Relaxed structures: Ia-3 La2O3(110) on F-43m GaAs(110)

1 cell of La2O3(110) on 4 of GaAs(110), with [1-11] along [1-1-1]; the film is strained by −0.3% and −0.3% in the plane and +0.4% along its normal. The learned potential PET-MAD placed the film on the substrate, for up to three pairs of terminations. DFT then relaxed up to 6 Å on each side of the interface, with the rest of the substrate held and the rest of the film rigid, and the same atoms of each slab alone.

The interface (48 As, 48 Ga, 40 La and 60 O atoms), relaxed in r2SCAN+rVV10:
196
Lattice="7.9899 5.6497 0 -7.9899 5.6497 0 0 0 56" pbc="T T F"
As -0.008 1.229 6.854
As -4.003 6.878 6.854
As -0.008 6.878 6.854
As 3.987 6.878 6.854
Ga -2.005 2.421 7.523
Ga 1.99 2.421 7.523
Ga -2.005 8.071 7.523
Ga 1.99 8.071 7.523
Ga -0.001 0.015 9.008
Ga -3.996 5.665 9.008
Ga -0.001 5.665 9.008
Ga 3.994 5.665 9.008
As -5.995 4.246 9.108
As -2 4.246 9.108
As 1.995 4.246 9.108
As 5.99 4.246 9.108
As -0.001 1.387 11.073
Ga -1.998 2.811 11.105
Ga 1.997 2.811 11.105
As -3.996 7.037 11.073
As -0.001 7.037 11.073
As 3.994 7.037 11.073
Ga -1.998 8.46 11.105
Ga 1.997 8.46 11.105
Ga 0 0 13.087
As -5.992 4.237 13.087
As -1.998 4.237 13.087
As 1.998 4.237 13.087
As 5.992 4.237 13.087
Ga -3.995 5.65 13.087
Ga 0 5.65 13.087
Ga 3.995 5.65 13.087
As 0 1.412 15.084
Ga -1.998 2.825 15.084
Ga 1.998 2.825 15.084
As -3.995 7.062 15.084
As 0 7.062 15.084
As 3.995 7.062 15.084
Ga -1.998 8.475 15.084
Ga 1.997 8.475 15.084
Ga 0 0 17.082
As -5.992 4.237 17.082
As -1.998 4.237 17.082
As 1.998 4.237 17.082
As 5.992 4.237 17.082
Ga -3.995 5.65 17.082
Ga 0 5.65 17.082
Ga 3.995 5.65 17.082
As 0 1.412 19.079
Ga -1.998 2.825 19.079
Ga 1.998 2.825 19.079
As -3.995 7.062 19.079
As 0 7.062 19.079
As 3.995 7.062 19.079
Ga -1.998 8.475 19.079
Ga 1.997 8.475 19.079
Ga 0 0 21.077
As -5.992 4.237 21.077
As -1.998 4.237 21.077
As 1.998 4.237 21.077
As 5.992 4.237 21.077
Ga -3.995 5.65 21.077
Ga 0 5.65 21.077
Ga 3.995 5.65 21.077
As 0 1.412 23.074
Ga -1.998 2.825 23.074
Ga 1.998 2.825 23.074
As -3.995 7.062 23.074
As 0 7.062 23.074
As 3.995 7.062 23.074
Ga -1.998 8.475 23.074
Ga 1.997 8.475 23.074
As -1.995 4.243 25.04
As 1.997 4.241 25.048
As -5.99 4.264 25.027
Ga -0.004 0.002 25.081
Ga 3.997 5.643 25.063
Ga -3.979 5.67 25.113
Ga -0.011 5.661 25.091
As -2 9.882 25.06
Ga -1.977 2.811 26.993
Ga 2.035 2.79 26.997
As 3.98 7.095 27.025
Ga 1.966 8.472 26.967
As 0.024 1.402 27.094
As -0.034 7.073 27.11
Ga -2.017 8.553 27.102
As -3.96 7.027 27.192
As 2.039 4.142 28.992
Ga -3.991 5.288 29.039
Ga 0.04 5.423 28.95
Ga 3.93 5.609 28.953
As 1.964 9.717 29.011
Ga 0.04 11.149 29.026
As -1.939 4.058 29.05
As 5.952 4.274 29.127
O 0.072 6.063 30.737
O 3.825 6.487 30.677
O 0.122 0.714 30.789
La 2.261 1.889 30.932
O -4.039 5.913 30.854
La -1.997 7.37 30.94
La -2.022 1.683 31.011
La 1.714 7.679 31.278
O -3.789 8.518 31.741
O -0.338 8.645 31.75
O -1.986 3.307 32.651
La 3.76 4.794 32.734
O 1.618 3.108 32.751
La -0.053 4.804 32.909
O 2.147 9.377 32.921
O 5.826 6.026 32.995
La -0.013 10.465 32.958
La -3.781 4.83 33.168
O -1.874 6.298 33.196
O 1.889 6.267 33.242
La -1.817 2.021 34.763
O 4.006 3.745 34.85
O 0.241 0.661 34.928
O -0.247 8.948 34.859
La 1.937 2.341 35.006
O -4.342 6.299 35.011
La 1.94 7.993 34.987
O -3.83 3.289 35.12
O -0.159 3.719 35.106
La -2.278 7.681 35.142
O 1.995 6.306 36.687
O 5.772 6.441 36.772
La -0.277 10.514 36.757
O -1.924 6.015 36.906
La -4.059 4.855 36.989
La 3.931 4.857 36.987
O 1.791 9.352 37.074
O 2.091 3.275 37.2
La 0.151 4.855 37.222
O -2.127 9.062 37.286
O -4.269 6.427 38.844
La 2.148 7.685 38.767
O 0.028 0.36 38.859
O -3.761 3.402 38.926
La -2.064 1.707 38.999
La -2.07 7.372 39
O -0.366 3.409 39.076
O 3.84 6.003 39.143
La 1.718 2.035 39.233
O 0.142 6.435 39.153
O -1.999 9.062 40.711
La -4.27 4.843 40.781
O 1.778 8.923 40.799
O 2.072 3.707 40.93
La -0.063 4.867 41.013
La -0.063 10.509 41.011
O -2.205 6.015 41.097
La 4.146 4.871 41.245
O 6.089 6.44 41.224
O -6.117 6.305 41.309
La -1.844 7.688 42.791
O -0.273 3.29 42.866
O -3.968 3.706 42.883
La 1.937 2.348 43.022
O 0.236 6.313 42.952
La 1.935 8.008 43.026
O 3.635 6.309 43.1
O 4.14 3.287 43.178
O -0.159 9.365 43.167
La -2.275 2.03 43.255
O -6.013 6.299 44.716
La -0.287 4.871 44.798
O -2.218 6.441 44.797
La -4.048 4.855 45.011
La 3.924 4.875 45.011
O 6.075 6.012 44.963
O 1.789 3.723 45.086
O 2.09 8.93 45.249
La 0.162 10.511 45.22
O -2.128 3.392 45.312
La 2.145 2.081 46.798
O 4.199 3.422 46.917
O 0.036 6.062 46.88
O 3.713 6.414 46.916
La -2.053 7.429 47.015
La -2.085 1.728 47.106
O 0.148 0.756 47.229
O -4.105 6.023 47.151
O -0.328 9.13 47.199
La 1.78 7.773 47.401
O 1.698 3.371 48.648
O -2.121 3.548 48.573
La 3.632 4.883 48.735
La -0.039 4.944 48.912
O 2.101 9.655 48.905
La -0.063 10.578 48.922
O 5.825 5.695 48.985
La -3.747 4.965 49.133
O -1.959 6.443 49.122
O 1.846 6.256 49.182

The strained slab of Ia-3 La2O3(110) alone (40 La and 60 O atoms), relaxed in r2SCAN+rVV10:
100
Lattice="7.9899 5.6497 0 -7.9899 5.6497 0 0 0 32" pbc="T T F"
La 2.231 1.987 6.834
O -0.048 5.975 6.869
O 3.781 6.689 6.931
O 4.177 3.264 6.999
La -2.06 7.299 7.032
O 0.142 0.965 7.143
La -2.058 1.683 7.059
O -4.262 6.071 7.213
La 1.619 7.58 7.235
O -0.426 8.835 7.33
O -2.018 3.364 8.58
La 3.732 4.848 8.616
O 1.798 3.234 8.708
La -0.076 4.814 8.907
O 2.079 9.295 8.868
La -0.003 10.498 8.862
O 5.826 6.036 8.954
La -3.87 4.817 9.182
O 1.812 6.292 9.198
O -1.925 6.39 9.178
La -1.82 2.001 10.748
O 4.034 3.736 10.781
O -0.265 8.931 10.808
O 0.24 0.659 10.895
La 1.945 2.347 10.958
O -4.37 6.292 11.032
La 1.918 7.979 10.957
O -3.844 3.246 11.119
O -0.171 3.678 11.098
La -2.282 7.686 11.175
O 1.999 6.288 12.659
O 5.776 6.423 12.744
La -0.273 10.496 12.729
O -1.92 5.996 12.878
La -4.055 4.837 12.961
La 3.935 4.839 12.959
O 1.795 9.334 13.045
O 2.095 3.256 13.172
La 0.155 4.837 13.194
O -2.123 9.043 13.258
La 2.152 7.667 14.739
O 0.033 0.341 14.831
O -4.265 6.409 14.815
O -3.757 3.383 14.897
La -2.06 1.688 14.97
O -0.362 3.39 15.048
La -2.066 7.354 14.971
O 3.845 5.985 15.115
O 0.146 6.417 15.124
La 1.722 2.016 15.205
O -1.994 9.043 16.683
La -4.266 4.825 16.753
O 1.782 8.904 16.771
O 2.076 3.689 16.901
La -0.059 4.848 16.984
La -0.058 10.49 16.983
O -2.201 5.996 17.069
La 4.15 4.853 17.217
O 6.093 6.422 17.195
O -6.113 6.287 17.28
O -0.269 3.272 18.837
La -1.84 7.669 18.763
O -3.964 3.688 18.854
O 0.24 6.294 18.924
La 1.941 2.33 18.993
La 1.939 7.99 18.998
O 4.144 3.269 19.149
O 3.639 6.291 19.072
O -0.155 9.346 19.139
La -2.271 2.011 19.227
O -6.009 6.281 20.687
La -0.283 4.852 20.77
O -2.214 6.422 20.769
O 6.079 5.994 20.934
La -4.044 4.836 20.983
La 3.928 4.857 20.983
O 1.793 3.704 21.057
O 2.094 8.912 21.221
La 0.166 10.492 21.192
O -2.124 3.374 21.284
La 2.149 2.062 22.769
O 4.204 3.403 22.889
O 0.04 6.044 22.851
O 3.717 6.395 22.887
La -2.048 7.41 22.987
La -2.081 1.71 23.078
O -4.101 6.004 23.123
O 0.152 0.737 23.201
O -0.324 9.111 23.171
La 1.784 7.755 23.372
O -2.117 3.529 24.545
O 1.702 3.353 24.619
La 3.636 4.865 24.707
La -0.035 4.925 24.884
O 2.105 9.637 24.877
La -0.059 10.56 24.894
O 5.829 5.676 24.957
La -3.742 4.946 25.105
O -1.954 6.424 25.094
O 1.85 6.237 25.154

The interface (48 As, 48 Ga, 40 La and 60 O atoms), relaxed in r2SCAN+rVV10:
196
Lattice="7.9899 5.6497 0 -7.9899 5.6497 0 0 0 56" pbc="T T F"
As -0.008 1.229 6.801
As -4.003 6.878 6.801
As -0.008 6.878 6.801
As 3.987 6.878 6.801
Ga -2.005 2.421 7.47
Ga 1.99 2.421 7.47
Ga -2.005 8.071 7.47
Ga 1.99 8.071 7.47
Ga -0.001 0.015 8.954
Ga -3.996 5.665 8.954
Ga -0.001 5.665 8.954
Ga 3.994 5.665 8.954
As -5.995 4.246 9.054
As -2 4.246 9.054
As 1.995 4.246 9.054
As 5.99 4.246 9.054
As -0.001 1.387 11.02
As -3.996 7.037 11.02
As -0.001 7.037 11.02
As 3.994 7.037 11.02
Ga -1.998 2.811 11.052
Ga 1.997 2.811 11.052
Ga -1.998 8.46 11.052
Ga 1.997 8.46 11.052
Ga 0 0 13.033
As -5.992 4.237 13.033
As -1.998 4.237 13.033
As 1.998 4.237 13.033
As 5.992 4.237 13.033
Ga -3.995 5.65 13.033
Ga 0 5.65 13.033
Ga 3.995 5.65 13.033
As 0 1.412 15.031
Ga -1.998 2.825 15.031
Ga 1.998 2.825 15.031
As -3.995 7.062 15.031
As 0 7.062 15.031
As 3.995 7.062 15.031
Ga -1.998 8.475 15.031
Ga 1.997 8.475 15.031
Ga 0 0 17.028
As -5.992 4.237 17.028
As -1.998 4.237 17.028
As 1.998 4.237 17.028
As 5.992 4.237 17.028
Ga -3.995 5.65 17.028
Ga 0 5.65 17.028
Ga 3.995 5.65 17.028
As 0 1.412 19.026
Ga -1.998 2.825 19.026
Ga 1.998 2.825 19.026
As -3.995 7.062 19.026
As 0 7.062 19.026
As 3.995 7.062 19.026
Ga -1.998 8.475 19.026
Ga 1.997 8.475 19.026
Ga 0 0 21.023
As -5.992 4.237 21.023
As -1.998 4.237 21.023
As 1.998 4.237 21.023
As 5.992 4.237 21.023
Ga -3.995 5.65 21.023
Ga 0 5.65 21.023
Ga 3.995 5.65 21.023
As 0 1.412 23.021
Ga -1.998 2.825 23.021
Ga 1.998 2.825 23.021
As -3.995 7.062 23.021
As 0 7.062 23.021
As 3.995 7.062 23.021
Ga -1.998 8.475 23.021
Ga 1.997 8.475 23.021
As -1.982 4.234 25.02
As 2.001 4.242 24.993
As 5.99 4.251 24.984
Ga -4.005 5.613 24.973
Ga 0.018 5.656 25.025
Ga 4 5.672 25.049
As 1.984 9.878 25.02
Ga -0.009 0.02 25.052
As -4.039 7.127 26.918
Ga -1.967 8.448 26.925
Ga -1.989 2.852 27.041
Ga 1.913 2.876 27.003
As 0.025 7.06 27.026
Ga 2.03 8.454 27.009
As -0.024 1.375 27.123
As 4.029 7.041 27.095
Ga -4 5.301 28.442
As 1.966 4.161 29.029
Ga 4.028 5.382 28.963
Ga 0.062 5.62 29.022
As -2.031 9.593 29.005
Ga -0.087 10.957 28.965
As -1.979 4.26 29.1
As 2.034 9.775 29.113
O -0.159 0.283 30.747
O 4.1 6.088 30.702
O 0.1 6.46 30.727
La 1.761 1.733 30.935
La -1.981 1.873 31.191
La -2.106 7.31 31.178
La 2.265 7.473 31.355
O -4.181 8.178 31.578
O 0.084 2.918 31.845
O -3.8 3.037 31.801
La 4.196 4.527 32.752
O -2.176 5.792 32.943
O -1.689 8.778 32.92
O -6.002 6.194 32.954
La 0.02 4.867 33.066
O 2.202 5.85 33.14
La -0.025 10.54 33.05
O 5.894 6.19 33.204
O 1.631 8.836 33.211
La -4.257 4.584 33.375
O 0.038 3.248 34.843
O 3.841 3.397 34.852
La -2.226 7.423 34.876
La 1.968 1.797 35.054
O -3.873 2.909 35.075
La 1.999 7.39 35.109
O -0.144 6.255 35.161
O 0.136 0.175 35.284
La -1.792 1.747 35.319
O -4.067 6.014 35.42
La 0.205 4.58 36.878
O 2.285 5.956 37.039
O -1.919 8.562 36.969
O 1.777 8.978 36.953
La -4.003 4.27 37.109
La 3.984 4.26 37.114
O 5.684 5.959 37.187
O 1.891 2.903 37.254
O -1.8 3.332 37.265
La -0.226 10.238 37.342
O -3.946 5.962 38.822
O -0.169 5.827 38.907
La 1.772 7.404 38.892
O 0.125 0.604 39.041
La -2.009 1.763 39.124
La -2.01 7.411 39.122
O 3.84 8.565 39.209
O 4.14 3.344 39.335
La 2.2 1.764 39.357
O -0.078 8.856 39.421
La -3.792 4.583 40.902
O 5.77 5.841 40.978
O 2.078 6.259 40.994
O -1.712 3.217 41.06
La -0.015 4.912 41.134
La -0.021 10.546 41.134
O 1.683 3.21 41.211
O -5.798 5.833 41.287
O -2.1 6.265 41.278
La 3.767 4.584 41.368
O 0.051 8.856 42.846
La -2.221 1.775 42.916
O -4.162 3.346 42.934
La 1.987 1.752 43.147
La 1.987 7.409 43.146
O -3.868 8.561 43.064
O -0.155 0.604 43.232
O 0.148 5.828 43.359
O 3.922 5.963 43.444
La -1.795 7.397 43.38
La 0.204 10.207 44.921
O -1.898 2.933 44.998
O 1.776 3.352 44.979
La -4.015 4.264 45.137
La 4.003 4.278 45.133
O -5.694 5.951 45.06
O -2.304 5.941 45.197
La -0.237 4.598 45.336
O 1.889 8.516 45.312
O -1.802 8.964 45.3
O -0.139 0.208 46.898
La 1.809 1.778 46.912
O 4.107 5.956 46.883
O 0.089 6.207 47.134
La -1.995 1.784 47.174
O 3.838 2.968 47.222
La -2.073 7.399 47.228
O -3.87 3.36 47.371
O -0.047 3.24 47.526
La 2.179 7.397 47.458
O -1.649 9.03 48.768
La 4.301 4.673 48.852
O -5.788 6.18 48.855
O -2.209 5.617 48.966
La -0.014 10.576 49.021
La -0.006 4.906 49.051
O 1.747 8.957 49.08
O 2.135 5.547 49.168
O 5.969 6.283 49.204
La -4.296 4.598 49.263

The strained slab of Ia-3 La2O3(110) alone (40 La and 60 O atoms), relaxed in r2SCAN+rVV10:
100
Lattice="7.9899 5.6497 0 -7.9899 5.6497 0 0 0 32" pbc="T T F"
O -0.104 0.181 6.85
O 4.095 6.023 6.795
La 1.678 1.672 6.877
O 0.11 6.588 7.044
La -2.014 1.682 7.092
La -2.005 7.358 7.1
O -4.176 8.271 7.151
La 2.304 7.385 7.259
O 0.058 3.062 7.439
O -3.765 3.233 7.357
La 4.168 4.514 8.606
O -2.211 5.863 8.783
O -5.947 6.249 8.845
O -1.734 8.804 8.826
La 0.015 4.917 8.899
La -0.004 10.508 8.976
O 2.218 5.854 9.081
O 5.902 6.214 9.123
O 1.731 8.85 9.092
La -4.215 4.546 9.21
O 0.06 3.227 10.694
O 3.836 3.352 10.766
La -2.234 7.419 10.783
O -3.847 2.906 10.925
La 1.986 1.778 10.992
La 2.005 7.391 11
O -0.148 6.259 11.054
O 0.157 0.176 11.206
La -1.769 1.748 11.217
O -4.043 5.976 11.297
La 0.213 4.58 12.768
O 1.784 8.978 12.843
O 2.292 5.956 12.929
O -1.911 8.562 12.859
La -3.996 4.27 12.998
La 3.992 4.26 13.003
O 1.898 2.903 13.144
O 5.691 5.959 13.077
O -1.793 3.332 13.154
La -0.218 10.238 13.232
O -3.939 5.962 14.712
O -0.162 5.827 14.796
La 1.78 7.404 14.782
O 0.133 0.604 14.931
La -2.002 1.763 15.014
La -2.002 7.411 15.011
O 3.848 8.565 15.098
La 2.208 1.764 15.246
O 4.148 3.344 15.224
O -0.07 8.856 15.311
La -3.785 4.583 16.792
O 5.778 5.841 16.868
O 2.085 6.259 16.884
O -1.704 3.217 16.95
La -0.007 4.912 17.023
La -0.013 10.546 17.024
O 1.69 3.21 17.1
O -5.791 5.833 17.177
O -2.093 6.265 17.168
La 3.775 4.584 17.258
O 0.058 8.856 18.736
La -2.213 1.775 18.805
O -4.155 3.346 18.824
La 1.994 1.752 19.037
La 1.994 7.409 19.035
O -3.861 8.561 18.954
O -0.148 0.604 19.122
O 0.156 5.828 19.248
O 3.929 5.963 19.333
La -1.787 7.397 19.27
La 0.212 10.207 20.811
O -1.89 2.933 20.887
O 1.783 3.352 20.869
O -5.687 5.951 20.95
La -4.007 4.264 21.027
La 4.011 4.278 21.023
O -2.296 5.941 21.087
La -0.23 4.598 21.225
O 1.896 8.516 21.201
O -1.794 8.964 21.19
O -0.132 0.208 22.788
La 1.816 1.778 22.802
O 4.115 5.956 22.773
O 0.097 6.207 23.024
La -1.988 1.784 23.064
O 3.845 2.968 23.112
La -2.066 7.399 23.118
O -3.862 3.36 23.261
La 2.187 7.397 23.348
O -0.039 3.24 23.416
La 4.309 4.673 24.742
O -5.78 6.18 24.745
O -1.641 9.03 24.658
La 0.002 4.906 24.941
O -2.201 5.617 24.856
La -0.006 10.576 24.911
O 1.755 8.957 24.97
O 2.143 5.547 25.058
O 5.976 6.283 25.094
La -4.288 4.598 25.153
